Relaxed structures: I-4 Zr3Te(110) on Fm-3m Rb2Se(110)

2 cells of Zr3Te(110) on 2 of Rb2Se(110), with [001] along [1-10]; the film is strained by +0.1% and −0.5% in the plane and +0.3% along its normal. The learned potential PET-MAD placed the film on the substrate, for up to three pairs of terminations. DFT then relaxed up to 6 Å on each side of the interface, with the rest of the substrate held and the rest of the film rigid, and the same atoms of each slab alone.

The interface (28 Rb, 14 Se, 16 Te and 48 Zr atoms), relaxed in r2SCAN+rVV10:
106
Lattice="5.6517 0 0 0 15.9854 0 0 0 48" pbc="T T F"
Rb 2.819 1.882 6.632
Rb 2.82 6.105 6.631
Rb 2.819 9.875 6.632
Rb 2.82 14.097 6.631
Se 5.64 7.99 6.838
Se 5.64 15.982 6.838
Se 2.818 3.995 9.388
Se 2.818 11.988 9.388
Rb 5.649 2.016 9.536
Rb 5.647 5.972 9.541
Rb 5.649 10.008 9.536
Rb 5.647 13.965 9.541
Se 0 0 12.317
Rb 2.826 1.998 12.317
Rb 2.826 5.994 12.317
Se 0 7.993 12.317
Rb 2.826 9.991 12.317
Rb 2.826 13.987 12.317
Rb 0 1.998 15.143
Se 2.826 3.996 15.143
Rb 0 5.994 15.143
Rb 0 9.991 15.143
Se 2.826 11.989 15.143
Rb 0 13.987 15.143
Se 0 0 17.969
Rb 2.826 1.998 17.969
Rb 2.826 5.994 17.969
Se 0 7.993 17.969
Rb 2.826 9.991 17.969
Rb 2.826 13.987 17.969
Rb 0.367 5.799 20.593
Rb 5.282 13.787 20.605
Se 3.153 3.941 20.707
Se 2.503 11.926 20.732
Rb 0.223 1.919 20.845
Rb 5.429 9.912 20.858
Rb 3.831 6.205 23.411
Rb 1.817 14.192 23.411
Rb 3.066 2.403 23.753
Rb 2.588 10.41 23.842
Se 0.156 1.322 25.332
Se 5.482 9.279 25.435
Zr 4.517 14.869 25.896
Zr 1.145 6.84 25.976
Zr 4.519 11.576 26.833
Zr 1.292 3.476 26.858
Zr 1.359 13.24 27.133
Zr 3.84 5.205 27.153
Zr 1.508 0.13 27.405
Zr 3.926 8.084 27.398
Zr 4.213 1.84 27.476
Zr 1.527 9.851 27.511
Zr 4.57 14.497 28.64
Zr 1.486 6.421 28.721
Te 5.406 4.005 29.242
Te 2.855 12.038 29.238
Te 0.085 8.666 29.805
Te 3.021 0.649 29.859
Zr 2.582 3.567 29.892
Zr 0.019 11.578 29.855
Zr 0.176 1.328 30.209
Zr 2.917 9.309 30.262
Zr 4.126 6.355 30.462
Zr 1.415 14.339 30.458
Zr 1.335 6.864 32.013
Zr 4.161 14.856 32.013
Zr 0.132 3.889 32.182
Zr 2.958 11.882 32.182
Zr 2.705 1.653 32.515
Zr 5.531 9.645 32.515
Te 2.965 4.577 32.635
Te 0.139 12.57 32.635
Te 5.524 1.175 33.194
Te 2.698 9.168 33.194
Zr 4.464 6.77 33.756
Zr 1.638 14.763 33.756
Zr 4.308 3.358 34.974
Zr 1.482 11.351 34.974
Zr 1.214 5.082 35.069
Zr 4.039 13.074 35.069
Zr 4.037 0.057 35.416
Zr 1.211 8.05 35.416
Zr 1.485 1.785 35.516
Zr 4.311 9.778 35.516
Zr 4.465 6.377 36.744
Zr 1.639 14.37 36.744
Te 2.696 3.964 37.267
Te 5.522 11.957 37.267
Te 0.134 0.6 37.839
Te 2.96 8.593 37.839
Zr 5.526 3.535 38.028
Zr 2.7 11.528 38.028
Zr 2.939 1.277 38.374
Zr 0.113 9.27 38.374
Zr 1.39 6.283 38.49
Zr 4.216 14.276 38.49
Zr 4.381 6.898 39.84
Zr 1.555 14.891 39.84
Zr 2.97 3.863 40.112
Zr 0.144 11.856 40.112
Zr 5.332 1.627 40.472
Zr 2.506 9.62 40.472
Te 0.169 4.582 40.859
Te 2.994 12.575 40.859
Te 2.516 1.231 41.421
Te 5.341 9.223 41.421

The strained slab of I-4 Zr3Te(110) alone (16 Te and 48 Zr atoms), relaxed in r2SCAN+rVV10:
64
Lattice="5.6517 0 0 0 15.9854 0 0 0 28.8" pbc="T T F"
Zr 1.431 6.843 6.644
Zr 4.257 14.836 6.644
Zr 1.497 3.676 7.559
Zr 4.323 11.668 7.559
Zr 4.003 5.314 7.821
Zr 1.177 13.307 7.821
Zr 1.241 0.193 8.121
Zr 4.067 8.186 8.121
Zr 4.275 1.833 8.165
Zr 1.449 9.826 8.165
Zr 1.635 6.511 9.42
Zr 4.46 14.504 9.421
Te 5.524 4.096 9.935
Te 2.698 12.089 9.935
Te 2.95 0.71 10.527
Te 0.124 8.703 10.527
Zr 2.704 3.63 10.562
Zr 5.53 11.623 10.562
Zr 0.106 1.391 10.915
Zr 2.932 9.384 10.915
Zr 4.174 6.408 11.177
Zr 1.348 14.401 11.177
Zr 1.334 6.919 12.711
Zr 4.16 14.912 12.711
Zr 0.131 3.945 12.88
Zr 2.957 11.938 12.88
Zr 2.705 1.708 13.213
Zr 5.53 9.701 13.213
Te 2.964 4.633 13.333
Te 0.138 12.626 13.333
Te 5.523 1.231 13.892
Te 2.697 9.224 13.892
Zr 4.463 6.826 14.454
Zr 1.637 14.819 14.454
Zr 4.307 3.414 15.672
Zr 1.481 11.407 15.672
Zr 1.213 5.137 15.767
Zr 4.038 13.13 15.767
Zr 4.036 0.113 16.114
Zr 1.21 8.106 16.114
Zr 1.484 1.841 16.213
Zr 4.31 9.834 16.213
Zr 4.464 6.433 17.442
Zr 1.638 14.426 17.442
Te 2.695 4.02 17.965
Te 5.521 12.012 17.965
Te 0.133 0.656 18.537
Te 2.959 8.649 18.537
Zr 5.525 3.591 18.726
Zr 2.699 11.583 18.726
Zr 2.938 1.332 19.072
Zr 0.112 9.325 19.072
Zr 1.389 6.339 19.188
Zr 4.215 14.331 19.188
Zr 4.38 6.954 20.538
Zr 1.554 14.946 20.538
Zr 2.969 3.919 20.81
Zr 0.143 11.912 20.81
Zr 5.331 1.683 21.17
Zr 2.505 9.675 21.17
Te 0.168 4.638 21.557
Te 2.994 12.63 21.557
Te 2.515 1.286 22.119
Te 5.34 9.279 22.119

The interface (28 Rb, 14 Se, 16 Te and 48 Zr atoms), relaxed in r2SCAN+rVV10:
106
Lattice="5.6517 0 0 0 15.9854 0 0 0 48" pbc="T T F"
Rb 2.819 1.882 7.12
Rb 2.82 6.105 7.119
Rb 2.819 9.875 7.12
Rb 2.82 14.097 7.119
Se 5.64 7.99 7.326
Se 5.64 15.982 7.326
Se 2.818 3.995 9.876
Se 2.818 11.988 9.876
Rb 5.649 2.016 10.024
Rb 5.647 5.972 10.03
Rb 5.649 10.008 10.024
Rb 5.647 13.965 10.03
Se 0 0 12.805
Rb 2.826 1.998 12.805
Rb 2.826 5.994 12.805
Se 0 7.993 12.805
Rb 2.826 9.991 12.805
Rb 2.826 13.987 12.805
Rb 0 1.998 15.631
Se 2.826 3.996 15.631
Rb 0 5.994 15.631
Rb 0 9.991 15.631
Se 2.826 11.989 15.631
Rb 0 13.987 15.631
Se 0 0 18.457
Rb 2.826 1.998 18.457
Rb 2.826 5.994 18.457
Se 0 7.993 18.457
Rb 2.826 9.991 18.457
Rb 2.826 13.987 18.457
Se 2.839 3.995 21.221
Rb 0.199 5.965 21.222
Se 2.851 11.979 21.227
Rb 5.433 13.989 21.162
Rb 0.259 9.904 21.317
Rb 5.469 1.942 21.41
Rb 3.608 6.095 23.842
Rb 1.821 13.963 23.859
Se 4.533 0.046 24.333
Rb 2.061 2.385 24.282
Rb 4.161 10.602 24.274
Se 1.048 8.179 24.369
Zr 4.968 1.531 26.691
Zr 1.897 9.542 26.661
Zr 0.913 6.629 26.789
Zr 3.939 14.617 26.812
Te 3.758 7.31 27.107
Te 1.119 15.249 27.121
Zr 3.649 4.405 27.341
Zr 0.752 12.369 27.342
Te 0.832 3.828 27.606
Te 3.585 11.81 27.617
Zr 2.557 1.431 28.371
Zr 5.268 9.422 28.415
Zr 5.165 6.032 29.544
Zr 2.068 7.755 29.598
Zr 2.366 14.02 29.564
Zr 4.969 15.753 29.579
Zr 4.945 2.774 29.977
Zr 2.068 10.756 29.984
Zr 2.347 4.443 30.09
Zr 5.155 12.446 30.087
Zr 2.527 1.067 31.313
Zr 5.326 9.054 31.332
Te 3.568 6.669 31.866
Te 0.742 14.662 31.866
Te 1.013 3.268 32.41
Te 3.839 11.26 32.41
Zr 0.749 6.191 32.539
Zr 3.575 14.183 32.539
Zr 3.83 3.953 32.877
Zr 1.004 11.946 32.877
Zr 5.032 0.984 33.041
Zr 2.206 8.976 33.041
Zr 2.208 1.581 34.636
Zr 5.034 9.573 34.636
Zr 3.831 6.599 34.805
Zr 1.005 14.591 34.805
Zr 0.753 4.362 35.138
Zr 3.579 12.355 35.138
Te 1.012 7.287 35.258
Te 3.838 15.28 35.258
Te 3.571 3.885 35.817
Te 0.746 11.877 35.817
Zr 5.337 1.487 36.379
Zr 2.512 9.48 36.379
Zr 2.339 6.061 37.554
Zr 5.165 14.054 37.554
Zr 4.919 7.771 37.69
Zr 2.093 15.764 37.69
Zr 2.158 2.755 38.133
Zr 5.181 4.446 38.138
Zr 4.984 10.748 38.133
Zr 2.356 12.438 38.138
Zr 5.331 1.159 39.322
Zr 2.505 9.152 39.322
Te 0.848 6.696 39.996
Te 3.674 14.689 39.996
Zr 3.668 6.13 40.234
Zr 0.842 14.123 40.234
Zr 0.965 3.921 40.721
Zr 3.791 11.914 40.721
Zr 2.064 0.925 40.903
Te 3.819 3.271 40.905
Zr 4.889 8.918 40.903
Te 0.994 11.264 40.905

The strained slab of I-4 Zr3Te(110) alone (16 Te and 48 Zr atoms), relaxed in r2SCAN+rVV10:
64
Lattice="5.6517 0 0 0 15.9854 0 0 0 28" pbc="T T F"
Zr 4.957 1.53 7.045
Te 3.863 7.177 6.966
Zr 2.13 9.523 7.047
Te 1.037 15.169 6.968
Zr 1.001 6.637 7.185
Zr 3.827 14.631 7.185
Zr 3.702 4.308 7.57
Zr 0.876 12.301 7.57
Te 0.899 3.791 7.781
Te 3.726 11.784 7.78
Zr 2.491 1.326 8.522
Zr 5.317 9.319 8.522
Zr 5.179 6.028 9.717
Zr 2.354 14.021 9.717
Zr 2.117 7.762 9.771
Zr 4.942 15.755 9.771
Zr 4.949 2.748 10.131
Zr 2.124 10.741 10.131
Zr 2.346 4.448 10.27
Zr 5.172 12.441 10.27
Zr 2.52 1.027 11.517
Zr 5.346 9.02 11.517
Te 3.583 6.64 12.038
Te 0.757 14.632 12.038
Te 1.028 3.238 12.583
Te 3.854 11.231 12.583
Zr 0.764 6.161 12.711
Zr 3.59 14.154 12.711
Zr 3.845 3.924 13.049
Zr 1.02 11.917 13.049
Zr 5.047 0.954 13.213
Zr 2.221 8.947 13.213
Zr 2.224 1.551 14.808
Zr 5.05 9.544 14.808
Zr 3.846 6.569 14.977
Zr 1.021 14.562 14.977
Zr 0.768 4.333 15.31
Zr 3.594 12.325 15.31
Te 1.028 7.257 15.43
Te 3.854 15.25 15.43
Te 3.587 3.855 15.989
Te 0.761 11.848 15.989
Zr 5.353 1.458 16.551
Zr 2.527 9.45 16.551
Zr 2.355 6.032 17.726
Zr 5.181 14.024 17.726
Zr 4.934 7.742 17.862
Zr 2.109 15.735 17.862
Zr 2.173 2.726 18.305
Zr 5.197 4.416 18.31
Zr 4.999 10.718 18.305
Zr 2.371 12.408 18.31
Zr 5.346 1.13 19.494
Zr 2.52 9.122 19.494
Te 0.863 6.667 20.168
Te 3.689 14.659 20.168
Zr 3.684 6.1 20.406
Zr 0.858 14.093 20.406
Zr 0.98 3.892 20.893
Zr 3.806 11.884 20.893
Zr 2.079 0.896 21.076
Te 3.835 3.242 21.077
Zr 4.905 8.889 21.076
Te 1.009 11.234 21.077

The interface (28 Rb, 14 Se, 16 Te and 48 Zr atoms), relaxed in r2SCAN+rVV10:
106
Lattice="5.6517 0 0 0 15.9854 0 0 0 48" pbc="T T F"
Rb 2.819 1.882 6.712
Rb 2.82 6.105 6.711
Rb 2.819 9.875 6.712
Rb 2.82 14.097 6.711
Se 5.64 7.99 6.919
Se 5.64 15.982 6.919
Se 2.818 3.995 9.468
Se 2.818 11.988 9.468
Rb 5.649 2.016 9.617
Rb 5.647 5.972 9.622
Rb 5.649 10.008 9.617
Rb 5.647 13.965 9.622
Se 0 0 12.397
Rb 2.826 1.998 12.397
Rb 2.826 5.994 12.397
Se 0 7.993 12.397
Rb 2.826 9.991 12.397
Rb 2.826 13.987 12.397
Rb 0 1.998 15.223
Se 2.826 3.996 15.223
Rb 0 5.994 15.223
Rb 0 9.991 15.223
Se 2.826 11.989 15.223
Rb 0 13.987 15.223
Se 0 0 18.049
Rb 2.826 1.998 18.049
Rb 2.826 5.994 18.049
Se 0 7.993 18.049
Rb 2.826 9.991 18.049
Rb 2.826 13.987 18.049
Se 2.65 3.992 20.806
Rb 5.326 5.973 20.802
Rb 0.273 13.942 20.838
Rb 0.031 1.924 20.887
Se 2.997 11.983 20.863
Rb 0.007 9.866 21.033
Rb 1.798 5.908 23.589
Rb 3.587 14.101 23.553
Se 0.84 0.007 23.685
Rb 3.335 2.307 23.677
Se 4.528 7.769 23.693
Rb 2.653 10.466 23.943
Te 3.926 0.398 26.413
Te 4.046 4.617 26.412
Zr 4.172 7.539 26.42
Te 1.373 8.407 26.397
Te 1.116 12.685 26.365
Zr 1.049 15.618 26.43
Zr 1.199 5.42 27.072
Zr 3.933 13.411 27.081
Zr 2.379 2.528 27.737
Zr 5.279 10.474 27.651
Zr 5.191 2.516 28.477
Zr 2.429 10.512 28.494
Zr 1.257 7.478 29.133
Zr 4.033 15.474 29.143
Zr 3.873 5.335 29.292
Zr 1.042 13.328 29.275
Te 1.214 0.261 29.372
Te 4.097 8.248 29.352
Te 1.05 4.665 29.88
Te 3.87 12.676 29.899
Zr 2.724 2.338 30.712
Zr 5.58 10.34 30.674
Zr 5.439 6.999 31.762
Zr 2.614 14.991 31.762
Zr 5.171 0.729 31.857
Zr 2.345 8.722 31.857
Zr 5.168 3.698 32.204
Zr 2.342 11.69 32.204
Zr 2.616 5.426 32.304
Zr 5.442 13.418 32.304
Zr 2.772 2.004 33.52
Zr 5.598 9.996 33.52
Te 3.826 7.6 34.09
Te 1 15.593 34.09
Te 1.271 4.198 34.634
Te 4.097 12.191 34.634
Zr 1.007 7.121 34.762
Zr 3.833 15.114 34.762
Zr 4.088 4.884 35.1
Zr 1.262 12.877 35.1
Zr 5.29 1.915 35.264
Zr 2.464 9.907 35.264
Zr 2.491 2.489 36.826
Zr 5.317 10.482 36.826
Zr 4.064 7.511 37.027
Zr 1.238 15.503 37.027
Te 4.073 0.169 37.441
Zr 1.032 5.263 37.4
Te 1.248 8.162 37.441
Zr 3.857 13.256 37.4
Te 3.854 4.81 38.046
Te 1.028 12.802 38.046
Zr 5.576 2.374 38.524
Zr 2.75 10.367 38.524
Zr 2.369 0.725 39.833
Zr 2.59 7.042 39.826
Zr 5.195 8.717 39.833
Zr 5.415 15.035 39.826
Zr 2.264 3.651 40.161
Zr 5.089 11.644 40.161
Zr 5.464 5.185 40.413
Zr 2.638 13.177 40.413
Zr 5.393 2.033 41.297
Zr 2.567 10.026 41.297

The strained slab of I-4 Zr3Te(110) alone (16 Te and 48 Zr atoms), relaxed in r2SCAN+rVV10:
64
Lattice="5.6517 0 0 0 15.9854 0 0 0 28.8" pbc="T T F"
Te 0.777 7.606 6.705
Te 3.603 15.599 6.705
Te 4.095 4.223 7.229
Te 1.269 12.216 7.229
Zr 3.601 7.242 7.617
Zr 0.775 15.234 7.617
Zr 1.257 4.901 7.934
Zr 4.083 12.894 7.934
Zr 2.602 1.943 8.306
Zr 5.428 9.936 8.306
Zr 5.329 2.488 9.579
Zr 2.503 10.481 9.579
Zr 1.224 7.494 9.729
Zr 4.05 15.487 9.729
Zr 3.824 5.214 10.047
Zr 0.998 13.206 10.047
Te 1.238 0.159 10.293
Te 4.064 8.152 10.293
Te 0.997 4.815 10.818
Te 3.823 12.808 10.818
Zr 2.768 2.407 11.369
Zr 5.593 10.4 11.369
Zr 5.446 7.007 12.585
Zr 2.621 15 12.585
Zr 5.178 0.738 12.68
Zr 2.352 8.73 12.68
Zr 5.175 3.706 13.027
Zr 2.349 11.699 13.027
Zr 2.623 5.434 13.127
Zr 5.449 13.427 13.127
Zr 2.779 2.012 14.343
Zr 5.605 10.005 14.343
Te 3.833 7.608 14.913
Te 1.007 15.601 14.913
Te 1.278 4.207 15.457
Te 4.104 12.199 15.457
Zr 1.014 7.13 15.585
Zr 3.84 15.122 15.585
Zr 4.095 4.893 15.924
Zr 1.269 12.885 15.924
Zr 5.297 1.923 16.087
Zr 2.471 9.916 16.087
Zr 2.498 2.497 17.649
Zr 5.324 10.49 17.649
Zr 4.071 7.519 17.85
Zr 1.245 15.512 17.85
Zr 1.039 5.271 18.224
Zr 3.865 13.264 18.224
Te 4.08 0.177 18.264
Te 1.255 8.17 18.264
Te 3.861 4.818 18.87
Te 1.035 12.811 18.87
Zr 5.583 2.382 19.347
Zr 2.757 10.375 19.347
Zr 2.597 7.051 20.649
Zr 5.422 15.043 20.649
Zr 2.376 0.733 20.656
Zr 5.202 8.726 20.656
Zr 2.271 3.659 20.985
Zr 5.096 11.652 20.985
Zr 5.471 5.193 21.236
Zr 2.645 13.186 21.236
Zr 5.4 2.042 22.12
Zr 2.574 10.034 22.12
